Relaxed structures from a DFT study of these cases:
- the reaction InCl3(CO)* + CO(g) → InCl3(CO)2* at a top In atom (originally bonded to 5 O) on bare bixbyite In2O3(111)
- a top In atom (originally bonded to 5 O) carrying 3 Cl and 1 CO (the surface has 3 H on its O atoms) on bare bixbyite In2O3(111)
- a top In atom (originally bonded to 5 O) carrying 3 Cl and 2 CO (the surface has 3 H on its O atoms) on bare bixbyite In2O3(111)
- the reaction InCl3(CO)2* + 3 H* (on O) → In vacancy holding 3 H + InCl3(CO)2(g) at a top In atom (originally bonded to 5 O) on bare bixbyite In2O3(111)
- the reaction In* + 3 HCl(g) + 2 CO(g) → In vacancy holding 3 H + InCl3(CO)2(g) at a top In atom (originally bonded to 5 O) on bare bixbyite In2O3(111)
- the etch reaction 1/2 In2O3(s) + 3 HCl(g) + 2 CO(g) → InCl3(CO)2(g) + 1.5 H2O(g) of bulk In2O3 (Ia-3)

They can include metastable forms and reference structures, such as a clean host or a free molecule. Learned potentials proposed many of the starting structures, and made any amorphous part.

A slab (2 C, 3 Cl, 3 H, 48 In and 74 O atoms), relaxed in r2SCAN+rVV10 with the first 40 atoms held:
130
Lattice="14.3236 0 0 -7.1618 12.4046 0 0 0 27.5" pbc="T T F"
O -0.072 6.263 6
O 1.769 9.211 6
O -1.705 9.331 6
O 3.417 6.011 6.369
O -3.668 6.436 6.37
O 0.243 12.359 6.369
O 10.505 0.03 6.508
O 8.788 2.981 6.468
O 1.933 3.287 6.508
O 5.347 3.3 6.468
O 7.343 6.12 6.468
O 9.039 9.083 6.508
In -0.003 8.268 6.784
In 6.966 1.944 6.857
In 9.152 5.06 6.857
In 5.36 5.396 6.857
In -1.804 5.543 6.966
In 3.259 8.071 6.965
In -1.463 11.191 6.966
In 10.611 2.016 7.104
In 3.6 2.203 7.105
In 1.517 5.307 7.093
In 7.267 8.181 7.105
In -3.327 8.433 7.094
In 1.802 11.065 7.093
In 0.326 2.225 7.333
In -5.4 11.005 7.333
In 5.066 11.575 7.333
O 1.904 0.682 7.372
O 12.775 1.308 7.37
O 6.798 10.41 7.373
O 5.116 0.781 7.595
O 11.085 4.04 7.595
O 5.277 7.579 7.595
O -0.346 4.232 7.854
O 3.665 9.989 7.854
O -3.326 10.585 7.854
O 1.596 7.308 8.069
O -1.633 7.364 8.07
O 0.03 10.133 8.069
O 7.192 2.213 8.978
O 5.461 5.024 8.983
O 8.816 5.163 8.957
O 10.511 1.823 9.225
O 3.526 2.383 9.24
O 7.484 8.199 9.234
O 1.915 4.87 9.323
O -3.909 8.312 9.373
O 1.978 11.642 9.351
O 0.317 1.99 9.467
O -5.592 11.155 9.471
O 5.277 11.68 9.463
In 5.357 1.242 9.748
In 10.539 3.999 9.748
In 12.583 1.362 9.813
In 5.577 7.122 9.778
In 6.853 10.222 9.828
In 2.056 0.846 9.853
In -0.003 4.141 9.971
In 7.19 4.16 9.982
In -3.588 10.347 9.983
In 3.579 10.333 9.975
In 1.735 6.903 10.12
In -2.043 7.452 10.118
In 0.314 10.44 10.104
In 8.726 1.143 10.176
In 3.765 4.291 10.188
In 8.976 6.995 10.182
O -0.325 6.282 10.482
O 1.869 8.999 10.477
O -1.569 9.546 10.495
O -1.943 3.397 10.563
O 5.189 9.038 10.578
O -3.245 12.378 10.6
O 6.848 0.048 10.722
O 10.845 5.896 10.708
O 3.784 6.463 10.734
O 5.587 3.07 11.043
O 8.873 3.227 10.998
O 7.108 6.081 11
O 1.685 0.961 11.903
O 12.729 0.954 11.854
O 7.138 10.55 11.87
H 5.431 3.103 12
O 0.285 4.042 12.085
O -3.839 10.117 12.118
O 3.488 10.661 12.097
O 3.178 4.173 12.18
O 9.097 0.684 12.282
O 9.219 7.521 12.339
O 1.493 6.967 12.542
In -0.352 6.033 12.631
O -1.919 7.598 12.587
In 2.108 9.064 12.616
In -1.778 9.679 12.628
O 0.364 10.229 12.621
In -1.519 2.96 12.845
In 10.732 6.098 12.839
In -0.013 12.381 12.834
In 3.531 6.119 12.912
In 5.346 9.569 12.864
In -3.863 12.257 12.901
In 11.086 0.168 12.966
In 1.79 2.829 13.028
In 8.621 9.514 12.998
In 0.002 0.008 13.129
In 9.083 2.897 13.084
In 7.421 6.397 13.079
O -1.968 4.976 13.44
O 3.808 8.166 13.397
O -1.87 11.631 13.441
O 8.99 4.986 13.466
O 5.536 5.539 13.504
O 10.952 2.22 13.612
O 6.949 8.357 13.608
O 7.258 1.953 13.652
O 0.036 1.989 13.932
O 5.405 11.439 13.928
O 3.372 1.712 13.964
O -5.48 11.353 13.982
H 5.528 4.932 14.266
H 6.689 2.33 14.354
Cl 2.331 4.634 15.115
In 3.574 2.422 15.838
Cl 5.813 3.465 15.853
C 1.104 1.368 16.184
C 4.857 0.044 16.279
O 0.244 0.861 16.706
O -1.738 11.58 16.71
Cl 3.32 2.265 18.164

A slab (2 C, 3 Cl, 3 H, 48 In and 74 O atoms), relaxed in r2SCAN+rVV10 with the first 40 atoms held:
130
Lattice="14.3236 0 0 -7.1618 12.4046 0 0 0 27.5" pbc="T T F"
O -0.072 6.263 6
O 1.769 9.211 6
O -1.705 9.331 6
O 3.417 6.011 6.369
O -3.668 6.436 6.37
O 0.243 12.359 6.369
O 10.505 0.03 6.508
O 8.788 2.981 6.468
O 1.933 3.287 6.508
O 5.347 3.3 6.468
O 7.343 6.12 6.468
O 9.039 9.083 6.508
In -0.003 8.268 6.784
In 6.966 1.944 6.857
In 9.152 5.06 6.857
In 5.36 5.396 6.857
In -1.804 5.543 6.966
In 3.259 8.071 6.965
In -1.463 11.191 6.966
In 10.611 2.016 7.104
In 3.6 2.203 7.105
In 1.517 5.307 7.093
In 7.267 8.181 7.105
In -3.327 8.433 7.094
In 1.802 11.065 7.093
In 0.326 2.225 7.333
In -5.4 11.005 7.333
In 5.066 11.575 7.333
O 1.904 0.682 7.372
O 12.775 1.308 7.37
O 6.798 10.41 7.373
O 5.116 0.781 7.595
O 11.085 4.04 7.595
O 5.277 7.579 7.595
O -0.346 4.232 7.854
O 3.665 9.989 7.854
O -3.326 10.585 7.854
O 1.596 7.308 8.069
O -1.633 7.364 8.07
O 0.03 10.133 8.069
O 7.203 2.206 8.968
O 5.434 5.013 8.999
O 8.806 5.162 8.955
O 10.509 1.822 9.231
O 7.478 8.202 9.232
O 3.537 2.399 9.262
O -3.923 8.295 9.339
O 1.931 4.861 9.375
O 1.973 11.645 9.359
O 0.314 1.997 9.462
O -5.603 11.151 9.464
O 5.274 11.683 9.461
In 5.375 1.24 9.749
In 2.05 0.845 9.813
In 12.579 1.363 9.827
In 10.521 3.987 9.764
In 5.583 7.118 9.765
In 6.84 10.221 9.824
In -0.01 4.148 9.969
In 7.185 4.152 9.975
In -3.599 10.326 9.953
In 3.573 10.343 9.975
In 1.732 6.908 10.111
In -2.055 7.451 10.11
In 0.306 10.448 10.117
In 8.723 1.147 10.209
In 8.968 6.989 10.174
In 3.766 4.268 10.29
O -0.316 6.297 10.478
O 1.884 8.988 10.476
O -1.591 9.541 10.46
O -1.939 3.405 10.56
O 5.175 9.029 10.577
O -3.26 12.37 10.56
O 6.844 0.054 10.74
O 10.846 5.895 10.696
O 3.789 6.448 10.74
O 8.855 3.232 11.014
O 7.086 6.082 10.996
O 5.585 3.065 11.071
O 1.66 0.966 11.865
O 12.737 0.961 11.866
O 7.11 10.574 11.863
H 5.819 2.911 12.011
O 0.29 4.062 12.087
O -3.864 10.089 12.064
O 3.482 10.694 12.093
O 9.084 0.717 12.31
O 9.211 7.544 12.308
O 3.158 4.23 12.366
O 0.33 10.219 12.514
In -0.361 6.063 12.617
O 1.498 6.984 12.604
O -1.934 7.606 12.562
In 2.087 9.112 12.618
In -1.795 9.682 12.594
In -1.531 2.981 12.842
In 10.721 6.097 12.824
In -3.874 12.212 12.773
In 3.583 6.238 12.86
In 5.337 9.619 12.86
In 0 12.384 12.896
In 11.061 0.21 12.991
In 1.752 2.785 12.99
In 8.601 9.524 12.967
In 7.424 6.425 13.067
In -0.016 0.026 13.154
In 8.991 2.895 13.151
O -1.956 5.005 13.445
O 8.974 5.026 13.398
O 3.793 8.239 13.426
O -1.921 11.621 13.39
O 6.949 2.099 13.452
O 10.939 2.272 13.541
O 5.522 5.622 13.56
O 6.932 8.38 13.596
H 4.206 2.273 13.676
O 3.444 1.704 13.849
O 0.051 2.022 13.942
O -5.468 11.376 13.925
O 5.388 11.472 13.946
H 5.469 5.016 14.319
Cl 0.703 12.108 15.421
In 6.696 2.017 15.506
C 4.788 0.464 15.82
Cl 8.812 3.101 15.974
Cl 5.093 3.714 16.094
O -3.151 12.185 16.258
C 6.921 1.539 18.104
O 7.277 1.493 19.167

A slab (2 C, 3 Cl, 3 H, 48 In and 74 O atoms), relaxed in r2SCAN+rVV10 with the first 40 atoms held:
130
Lattice="14.3236 0 0 -7.1618 12.4046 0 0 0 27.5" pbc="T T F"
O -0.072 6.263 6
O 1.769 9.211 6
O -1.705 9.331 6
O 3.417 6.011 6.369
O -3.668 6.436 6.37
O 0.243 12.359 6.369
O 10.505 0.03 6.508
O 8.788 2.981 6.468
O 1.933 3.287 6.508
O 5.347 3.3 6.468
O 7.343 6.12 6.468
O 9.039 9.083 6.508
In -0.003 8.268 6.784
In 6.966 1.944 6.857
In 9.152 5.06 6.857
In 5.36 5.396 6.857
In -1.804 5.543 6.966
In 3.259 8.071 6.965
In -1.463 11.191 6.966
In 10.611 2.016 7.104
In 3.6 2.203 7.105
In 1.517 5.307 7.093
In 7.267 8.181 7.105
In -3.327 8.433 7.094
In 1.802 11.065 7.093
In 0.326 2.225 7.333
In -5.4 11.005 7.333
In 5.066 11.575 7.333
O 1.904 0.682 7.372
O 12.775 1.308 7.37
O 6.798 10.41 7.373
O 5.116 0.781 7.595
O 11.085 4.04 7.595
O 5.277 7.579 7.595
O -0.346 4.232 7.854
O 3.665 9.989 7.854
O -3.326 10.585 7.854
O 1.596 7.308 8.069
O -1.633 7.364 8.07
O 0.03 10.133 8.069
O 7.201 2.21 8.967
O 5.431 5.004 9.007
O 8.807 5.161 8.954
O 10.512 1.826 9.231
O 7.474 8.204 9.231
O 3.543 2.401 9.261
O -3.926 8.299 9.336
O 1.929 4.86 9.381
O 1.972 11.647 9.353
O 0.315 1.996 9.464
O -5.607 11.155 9.466
O 5.272 11.683 9.461
In 5.379 1.234 9.745
In 2.057 0.848 9.807
In 12.578 1.363 9.83
In 10.519 3.987 9.771
In 5.579 7.117 9.766
In 6.839 10.222 9.822
In -0.011 4.147 9.971
In 7.19 4.148 9.979
In -3.604 10.329 9.954
In 3.569 10.346 9.975
In 1.725 6.914 10.108
In -2.057 7.453 10.106
In 0.304 10.453 10.118
In 8.726 1.153 10.207
In 8.967 6.991 10.168
In 3.764 4.266 10.289
O -0.318 6.298 10.479
O 1.883 8.989 10.48
O -1.597 9.543 10.451
O -1.936 3.407 10.563
O 5.171 9.029 10.578
O -3.257 12.369 10.559
O 6.848 0.059 10.741
O 10.846 5.9 10.69
O 3.779 6.445 10.737
O 8.85 3.236 11.027
O 7.083 6.081 10.986
O 5.592 3.047 11.094
O 1.71 1.004 11.863
O 12.739 0.96 11.867
O 7.108 10.58 11.86
H 5.782 2.823 12.027
O 0.307 4.073 12.091
O -3.873 10.103 12.071
O 3.478 10.695 12.094
O 9.094 0.727 12.284
O 9.205 7.565 12.294
O 3.21 4.216 12.393
O 0.32 10.217 12.496
In -0.366 6.069 12.617
O 1.493 6.991 12.608
O -1.94 7.611 12.557
In 2.081 9.124 12.626
In -1.8 9.687 12.583
In -1.531 2.984 12.843
In 10.717 6.11 12.817
In -3.881 12.219 12.787
In 3.565 6.258 12.856
In 5.328 9.627 12.856
In 0.024 12.388 12.903
In 11.05 0.213 13.004
In 1.764 2.804 13.002
In 8.591 9.528 12.969
In 7.419 6.436 13.053
In 14.297 0.033 13.151
In 8.987 2.9 13.188
O 8.966 5.046 13.347
H 5.486 4.637 13.384
O -1.961 5.009 13.432
O 3.79 8.243 13.434
O -1.916 11.637 13.351
O 10.944 2.274 13.534
O 6.983 2.053 13.589
O 5.508 5.586 13.568
O 6.912 8.374 13.59
O 0.049 2.024 13.938
O -5.49 11.378 13.93
O 5.385 11.473 13.943
O 3.225 1.615 14.124
H 2.728 1.262 14.877
Cl 1.022 12.001 15.296
C 4.824 3.53 15.633
C 5.031 0.081 15.722
In 6.886 1.825 15.662
Cl 8.848 3.243 15.883
O 3.921 4.125 15.943
O -2.838 11.73 16.17
Cl 6.139 1.861 17.905

A slab (2 C, 3 Cl, 3 H, 48 In and 74 O atoms), relaxed in r2SCAN+rVV10 with the first 40 atoms held:
130
Lattice="14.3236 0 0 -7.1618 12.4046 0 0 0 27.5" pbc="T T F"
O -0.072 6.263 6
O 1.769 9.211 6
O -1.705 9.331 6
O 3.417 6.011 6.369
O -3.668 6.436 6.37
O 0.243 12.359 6.369
O 10.505 0.03 6.508
O 8.788 2.981 6.468
O 1.933 3.287 6.508
O 5.347 3.3 6.468
O 7.343 6.12 6.468
O 9.039 9.083 6.508
In -0.003 8.268 6.784
In 6.966 1.944 6.857
In 9.152 5.06 6.857
In 5.36 5.396 6.857
In -1.804 5.543 6.966
In 3.259 8.071 6.965
In -1.463 11.191 6.966
In 10.611 2.016 7.104
In 3.6 2.203 7.105
In 1.517 5.307 7.093
In 7.267 8.181 7.105
In -3.327 8.433 7.094
In 1.802 11.065 7.093
In 0.326 2.225 7.333
In -5.4 11.005 7.333
In 5.066 11.575 7.333
O 1.904 0.682 7.372
O 12.775 1.308 7.37
O 6.798 10.41 7.373
O 5.116 0.781 7.595
O 11.085 4.04 7.595
O 5.277 7.579 7.595
O -0.346 4.232 7.854
O 3.665 9.989 7.854
O -3.326 10.585 7.854
O 1.596 7.308 8.069
O -1.633 7.364 8.07
O 0.03 10.133 8.069
O 7.269 2.176 8.944
O 5.443 5.078 8.963
O 8.786 5.129 8.959
O 10.515 1.815 9.223
O 3.447 2.372 9.234
O 7.486 8.209 9.234
O 1.952 4.851 9.403
O -3.923 8.298 9.367
O 1.982 11.63 9.358
O 0.303 1.984 9.476
O -5.594 11.145 9.472
O 5.285 11.674 9.467
In 2.051 0.838 9.797
In 5.386 1.332 9.789
In 12.566 1.371 9.793
In 10.503 3.976 9.761
In 5.582 7.109 9.764
In 6.849 10.218 9.809
In 0.003 4.145 9.969
In 7.126 4.108 10.018
In -3.587 10.331 9.952
In 3.576 10.333 9.978
In 1.756 6.894 10.106
In 8.964 6.949 10.143
In -2.052 7.44 10.11
In 0.305 10.454 10.117
In 8.723 1.141 10.189
In 3.821 4.227 10.312
O -0.305 6.3 10.491
O 1.888 8.978 10.485
O -1.605 9.54 10.479
O -1.941 3.41 10.558
O 5.205 9.036 10.603
O -3.237 12.372 10.557
O 10.853 5.883 10.693
O 6.842 0.048 10.755
O 3.792 6.447 10.763
O 5.521 3.105 10.96
O 8.87 3.228 11.031
O 7.103 6.087 10.993
O 12.692 0.956 11.832
O 1.68 0.892 11.896
O 7.183 10.585 11.875
O 0.281 4.043 12.093
O -3.89 10.155 12.124
O 3.498 10.664 12.108
O 9.13 0.69 12.255
O 9.226 7.5 12.295
O 3.134 4.231 12.421
O 0.339 10.208 12.511
In -0.354 6.057 12.623
O -1.945 7.601 12.579
In 2.093 9.095 12.629
In -1.769 9.668 12.606
O 1.491 6.989 12.651
In -3.746 12.276 12.703
In -1.548 2.982 12.819
In 10.725 6.062 12.821
In 3.573 6.229 12.877
In 8.61 9.43 12.886
In 5.337 9.592 12.853
In 0.056 12.381 12.897
In 14.254 0.057 13.028
In 11.049 0.186 13.003
In 1.755 2.779 13.002
In 7.413 6.366 13.059
In 9.016 2.874 13.15
H 5.489 4.585 13.379
O 8.983 5.004 13.441
O -1.876 11.604 13.414
O -1.948 4.996 13.455
O 3.808 8.222 13.45
O 10.955 2.247 13.573
O 5.513 5.54 13.552
O 6.946 8.35 13.585
O 7.144 1.98 13.678
O 0.038 1.984 13.911
O 5.429 11.456 13.918
O 3.307 1.597 13.956
O -5.48 11.33 14.023
H 4.101 2.094 14.194
H -5.448 11.421 14.982
Cl 1.037 11.917 15.369
In 7.03 1.804 15.72
C -2.084 12.386 15.917
Cl 9.016 3.06 16.193
O -2.916 11.715 16.277
Cl 5.138 3.084 16.398
C 7.316 1.094 18.232
O 7.63 0.982 19.303

A molecule (2 C, 3 Cl, 1 In and 2 O atoms), relaxed in r2SCAN+rVV10:
8
pbc="F F F"
In -0.009 0.001 0.003
Cl 0.966 -1.404 -1.578
Cl -2.314 -0.04 0.333
Cl 1.321 1.448 1.253
C -0.297 1.849 -1.824
O -0.415 2.64 -2.609
C 0.301 -1.849 1.823
O 0.446 -2.644 2.599
